Relaxed point defects in W12S24Mg9Br16O2H2 (P3)

Each is one defect in a periodic cell, named by the atoms that it adds and removes. Nearby atoms may have rearranged, and its site needn't be the most stable one. Unless it was free, the lattice is the bulk crystal's, which may come from another functional.

P in place of one S atom (Br48H6Mg27O6PS71W36, charge -1), relaxed in r2SCAN+rVV10:
195
Lattice="9.5597 5.5193 0 0 11.0386 0 0 0 38.0609" pbc="T T T"
S 3.182 1.839 1.497
S 1.592 4.602 1.505
S 4.77 4.604 1.506
S 7.957 4.596 1.508
S 3.183 7.365 1.509
S 6.37 7.359 1.501
S 9.555 7.353 1.505
S 1.583 10.121 1.506
S 4.782 10.12 1.506
S 7.968 10.115 1.508
S 6.371 12.873 1.506
S 9.556 12.877 1.501
S 0.001 -0.001 4.634
S 1.594 2.759 4.633
S 4.78 2.759 4.634
S 0.001 5.519 4.634
S 3.187 5.519 4.633
S 6.374 5.519 4.633
S 1.594 8.278 4.633
S 4.781 8.278 4.634
S 7.967 8.278 4.633
S 3.187 11.038 4.633
S 6.374 11.038 4.633
S 7.967 13.798 4.633
W 0.001 1.839 6.191
W 1.595 4.599 6.191
W 4.781 4.599 6.191
W 0.001 7.359 6.191
W 3.187 7.358 6.191
W 6.375 7.358 6.191
W 1.595 10.118 6.191
W 4.781 10.118 6.191
W 7.967 10.118 6.191
W 3.188 12.878 6.191
W 6.374 12.877 6.191
W 7.967 15.637 6.191
S 0.001 0 7.748
S 1.594 2.759 7.748
S 4.781 2.759 7.748
S 0.001 5.519 7.748
S 3.187 5.519 7.748
S 6.374 5.519 7.748
S 1.594 8.278 7.748
S 4.781 8.278 7.748
S 7.967 8.278 7.748
S 3.187 11.038 7.748
S 6.374 11.038 7.748
S 7.967 13.798 7.748
S 3.185 1.84 10.871
S 1.593 4.597 10.87
S 4.78 4.601 10.87
S 3.182 7.359 10.87
S 6.372 7.359 10.871
S 9.555 7.36 10.87
S 1.594 10.121 10.87
S 4.779 10.117 10.87
S 7.966 10.12 10.87
S 6.369 12.879 10.87
S 9.558 12.878 10.871
S 7.966 15.636 10.87
W 1.59 2.757 12.428
W 4.776 2.762 12.428
W 0.001 5.52 12.427
W 3.185 5.519 12.426
W 6.374 5.52 12.428
W 9.558 5.519 12.426
W 1.589 8.281 12.428
W 4.777 8.276 12.427
W 7.962 8.281 12.428
W 3.188 11.039 12.428
W 6.371 11.039 12.427
W 7.964 13.796 12.428
S 3.185 1.84 13.989
S 1.595 4.594 13.982
S 4.781 4.605 13.983
S 3.179 7.359 13.982
S 6.371 7.359 13.989
S 9.552 7.359 13.982
S 1.595 10.124 13.982
S 4.782 10.113 13.983
S 7.968 10.124 13.983
S 6.365 12.878 13.983
S 9.558 12.878 13.989
S 7.968 15.633 13.982
Br 1.068 1.839 17.46
Br 4.245 3.673 17.463
Br 1.058 5.522 17.459
Br 7.431 5.523 17.46
Br 4.252 7.36 17.46
Br 1.061 9.19 17.46
Br 7.431 9.193 17.455
Br 4.245 11.042 17.458
Br 7.443 12.875 17.457
Mg 2.124 3.678 19.019
Mg 5.312 5.523 19.018
Mg 2.122 7.357 19.019
Mg 8.494 7.362 19.015
Mg 5.313 9.198 19.017
Mg 2.126 11.041 19.017
Mg 8.498 11.038 19.016
Mg 5.311 12.877 19.016
Mg 8.499 14.715 19.016
Br 9.559 5.524 20.548
Br 3.189 1.843 20.563
Br -0.001 3.681 20.554
Br 6.373 3.681 20.551
Br 3.188 5.52 20.554
Br -0.001 7.358 20.562
Br 6.374 7.362 20.564
Br 3.188 9.201 20.552
Br 6.375 11.04 20.553
Br 1.001 1.841 23.864
Br 4.282 3.73 23.862
Br 1.092 5.462 23.863
Br 7.462 5.462 23.865
Br 4.188 7.36 23.864
Br 1.095 9.248 23.864
Br 7.469 9.248 23.865
Br 4.28 10.982 23.864
Br 7.376 12.88 23.864
Mg 2.221 3.519 25.439
Mg 5.404 5.683 25.441
Mg 1.937 7.357 25.44
Mg 8.309 7.356 25.441
Mg 5.407 9.037 25.44
Mg 2.219 11.204 25.44
Mg 8.592 11.202 25.441
Mg 5.124 12.877 25.439
Mg 8.595 14.557 25.442
O 3.188 1.842 26.263
O 0.002 7.359 26.265
O 6.373 7.36 26.265
Br 0.003 0.003 26.96
Br 0.002 3.678 26.953
Br 6.375 3.681 26.953
Br 3.187 5.521 26.959
Br 3.186 9.202 26.953
Br 6.375 11.041 26.957
H 3.187 1.841 27.235
H 0.001 7.359 27.236
H 6.373 7.359 27.237
Br 1.02 1.839 30.207
Br 4.268 3.716 30.21
Br 1.091 5.471 30.195
Br 7.455 5.479 30.181
Br 4.2 7.354 30.184
Br 1.088 9.239 30.191
Br 7.457 9.239 30.187
Br 4.271 10.998 30.212
Br 7.381 12.875 30.198
Mg 2.227 3.502 31.816
Mg 5.409 5.688 31.781
Mg 1.929 7.359 31.779
Mg 8.302 7.357 31.778
Mg 5.407 9.027 31.779
Mg 2.225 11.215 31.813
Mg 8.597 11.21 31.78
Mg 5.094 12.88 31.828
Mg 8.594 14.549 31.778
O 0.001 7.361 32.609
O 6.374 7.359 32.606
O 3.193 12.879 32.651
Br 6.38 3.688 33.279
Br 3.188 5.528 33.275
Br 9.552 5.518 33.274
Br 3.187 9.194 33.274
Br 9.553 9.199 33.274
Br 6.38 11.03 33.268
H 0 7.362 33.584
H 6.375 7.358 33.581
H 3.186 12.876 33.634
P 3.184 1.838 36.374
S 6.37 7.359 36.443
S 9.556 12.878 36.444
S 0.002 1.834 36.458
S 1.597 4.596 36.457
S 4.77 4.597 36.458
S 7.959 4.598 36.459
S 3.183 7.362 36.459
S 1.588 10.124 36.458
S 4.778 10.125 36.457
S 7.965 10.117 36.459
S 6.365 12.874 36.458
W 1.597 2.755 38
W 4.768 2.755 38.003
W 3.181 5.526 38.014
W 6.366 5.518 38.011
W 9.55 5.516 38.013
W 1.59 8.281 38.011
W 4.775 8.281 38.011
W 7.965 8.279 38.011
W 3.183 11.047 38.001
W 6.374 11.036 38.014
W 9.557 11.036 38.01
W 7.96 13.797 38.01
